Relaxed structures: Fd-3m C(111) on F-43m YNiSb(110)

10 cells of C(111) on 2 of YNiSb(110), with [1-21] along [1-10]; the film is strained by +2.4% and +0.3% in the plane and +0.0% along its normal. The learned potential PET-MAD placed the film on the substrate, for up to three pairs of terminations. DFT then relaxed up to 6 Å on each side of the interface, with the rest of the substrate held and the rest of the film rigid, and the same atoms of each slab alone.

The interface (C140H10Ni20Sb20Y20), relaxed in r2SCAN+rVV10:
210
Lattice="4.4633 0 0 0 12.624 0 0 0 50.4" pbc="T T F"
Sb 2.232 0.065 7.043
Sb 2.232 6.377 7.043
Y 2.229 3.201 7.104
Y 2.229 9.513 7.104
Ni 4.46 1.512 7.294
Ni 4.46 7.824 7.294
Sb 4.461 3.168 9.329
Ni 2.231 4.711 9.346
Sb 4.461 9.48 9.329
Ni 2.231 11.023 9.346
Y 0.001 6.306 9.352
Y 0.001 12.618 9.352
Sb 2.232 0 11.579
Ni 0 1.578 11.579
Y 2.232 3.156 11.579
Sb 2.232 6.312 11.579
Ni 0 7.89 11.579
Y 2.232 9.468 11.579
Y 0 0 13.81
Sb 0 3.156 13.81
Ni 2.232 4.734 13.81
Y 0 6.312 13.81
Sb 0 9.468 13.81
Ni 2.232 11.046 13.81
Sb 2.232 0 16.042
Ni 0 1.578 16.042
Y 2.232 3.156 16.042
Sb 2.232 6.312 16.042
Ni 0 7.89 16.042
Y 2.232 9.468 16.042
Y 0 0 18.273
Sb 0 3.156 18.273
Ni 2.232 4.734 18.273
Y 0 6.312 18.273
Sb 0 9.468 18.273
Ni 2.232 11.046 18.273
Sb 2.232 0 20.505
Ni 0 1.578 20.505
Y 2.232 3.156 20.505
Sb 2.232 6.312 20.505
Ni 0 7.89 20.505
Y 2.232 9.468 20.505
Y 4.444 0.004 22.728
Y 0.018 6.282 22.733
Sb 4.462 9.452 22.726
Ni 2.214 11.039 22.688
Sb 0.022 3.145 22.782
Ni 2.253 4.703 22.775
Sb 2.17 0.052 24.873
Ni 0.023 7.829 24.91
Sb 2.268 6.337 24.986
Y 2.232 9.555 24.968
Ni 0.01 1.558 25.061
Y 2.294 3.189 25.064
Sb 4.454 9.329 27.006
Sb 0.152 2.915 27.251
Y 0.094 6.21 27.418
Y 3.673 12.438 27.524
Ni 2.418 4.414 27.757
Ni 2.207 9.822 27.972
C 2.924 1.075 29.43
C 2.923 6.081 29.414
C 0.708 12.434 29.424
C 0.658 2.349 29.459
C 2.909 3.618 29.5
C 0.723 4.848 29.497
C 0.689 7.382 29.458
C 2.926 8.657 29.516
C 0.729 9.886 29.52
C 2.921 11.141 29.488
C 4.405 1.069 29.911
C 2.172 2.33 29.862
C 4.422 6.115 29.923
C 2.179 7.374 29.866
C 4.422 8.629 29.926
C 4.434 11.163 29.899
C 2.174 12.435 29.889
C 4.407 3.609 29.951
C 2.182 4.858 29.996
C 2.194 9.898 30.028
C 4.414 1.072 31.491
C 2.179 2.336 31.487
C 4.412 3.595 31.515
C 2.185 4.859 31.533
C 4.412 6.112 31.51
C 2.187 7.379 31.492
C 4.414 8.64 31.511
C 4.418 11.165 31.501
C 2.186 12.43 31.5
C 2.189 9.903 31.56
C 1.438 1.072 31.994
C 3.668 2.33 32.004
C 1.438 3.594 32.016
C 3.669 4.854 32.021
C 1.439 6.119 32.011
C 3.668 7.378 32.003
C 1.439 8.637 32.016
C 3.679 9.906 32.022
C 1.441 11.169 32.013
C 3.673 12.431 31.996
C 1.438 1.068 33.556
C 3.67 2.33 33.556
C 1.438 3.593 33.556
C 3.67 4.855 33.556
C 1.438 6.117 33.556
C 3.67 7.38 33.556
C 1.438 8.642 33.556
C 3.67 9.905 33.556
C 1.438 11.167 33.556
C 3.67 12.429 33.556
C 2.927 1.068 34.069
C 0.696 2.33 34.069
C 2.927 3.593 34.069
C 0.696 4.855 34.069
C 2.927 6.117 34.069
C 0.696 7.38 34.069
C 2.927 8.642 34.069
C 0.696 9.905 34.069
C 2.927 11.167 34.069
C 0.696 12.429 34.069
C 2.926 1.068 35.609
C 0.694 2.33 35.609
C 2.926 3.593 35.609
C 0.694 4.855 35.609
C 2.926 6.117 35.609
C 0.694 7.38 35.609
C 2.926 8.642 35.609
C 0.694 9.905 35.609
C 2.926 11.167 35.609
C 0.694 12.429 35.609
C 4.415 1.068 36.123
C 2.183 2.33 36.123
C 4.415 3.593 36.123
C 2.183 4.855 36.123
C 4.415 6.117 36.123
C 2.183 7.38 36.123
C 4.415 8.642 36.123
C 2.183 9.905 36.123
C 4.415 11.167 36.123
C 2.183 12.429 36.123
C 4.414 1.068 37.663
C 2.182 2.33 37.663
C 4.414 3.593 37.663
C 2.182 4.855 37.663
C 4.414 6.117 37.663
C 2.182 7.38 37.663
C 4.414 8.642 37.663
C 2.182 9.905 37.663
C 4.414 11.167 37.663
C 2.182 12.429 37.663
C 1.439 1.068 38.177
C 3.671 2.33 38.177
C 1.439 3.593 38.177
C 3.671 4.855 38.177
C 1.439 6.117 38.177
C 3.671 7.38 38.177
C 1.439 8.642 38.177
C 3.671 9.905 38.177
C 1.439 11.167 38.177
C 3.671 12.429 38.177
C 1.437 1.068 39.711
C 3.669 2.33 39.711
C 1.437 3.593 39.711
C 3.669 4.855 39.711
C 1.437 6.117 39.711
C 3.669 7.38 39.711
C 1.437 8.642 39.711
C 3.669 9.905 39.711
C 1.437 11.167 39.711
C 3.669 12.429 39.711
C 2.925 1.068 40.223
C 0.694 2.33 40.223
C 2.925 3.592 40.223
C 0.694 4.855 40.223
C 2.925 6.117 40.223
C 0.694 7.38 40.223
C 2.925 8.642 40.223
C 0.694 9.904 40.223
C 2.925 11.167 40.223
C 0.694 12.429 40.223
C 2.922 1.068 41.763
C 0.69 2.33 41.763
C 2.922 3.592 41.763
C 0.69 4.855 41.763
C 2.922 6.117 41.763
C 0.69 7.38 41.763
C 2.922 8.642 41.763
C 0.69 9.905 41.763
C 2.922 11.167 41.763
C 0.69 12.429 41.763
C 4.409 1.068 42.245
C 2.178 2.33 42.245
C 4.409 3.592 42.245
C 2.178 4.855 42.245
C 4.409 6.117 42.245
C 2.178 7.38 42.245
C 4.409 8.642 42.245
C 2.178 9.905 42.245
C 4.409 11.167 42.245
C 2.178 12.429 42.245
H 4.409 1.065 43.345
H 2.177 2.328 43.345
H 4.409 3.59 43.345
H 2.177 4.853 43.345
H 4.409 6.115 43.345
H 2.177 7.377 43.345
H 4.409 8.64 43.345
H 2.177 9.902 43.345
H 4.409 11.165 43.345
H 2.177 12.427 43.345
